Relaxed crystal structures

Hf4Co2N (Fd-3m), relaxed in r2SCAN:
{"group": "Fd-3m", "origin": 2, "cell": {"a": 11.991}, "sites": [["Hf", "48f", 0.3109, 0.125, 0.125], ["Hf", "16d", 0.5, 0.5, 0.5], ["Co", "32e", 0.2895, 0.2895, 0.2895], ["N", "16c", 0, 0, 0]]}

ScHf3N4 (P63/mmc), relaxed in r2SCAN:
{"group": "P6_3/mmc", "cell": {"a": 3.179, "c": 21.099}, "sites": [["Sc", "2a", 0, 0, 0], ["Hf", "4f", "1/3", "2/3", 0.624], ["Hf", "2c", "1/3", "2/3", 0.25], ["N", "4f", "1/3", "2/3", 0.0633], ["N", "4e", 0, 0, 0.1838]]}

MgHf3N4 (P63/mmc), relaxed in r2SCAN:
{"group": "P6_3/mmc", "cell": {"a": 3.177, "c": 20.868}, "sites": [["Mg", "2a", 0, 0, 0], ["Hf", "4f", "1/3", "2/3", 0.6226], ["Hf", "2c", "1/3", "2/3", 0.25], ["N", "4f", "1/3", "2/3", 0.0643], ["N", "4e", 0, 0, 0.1826]]}
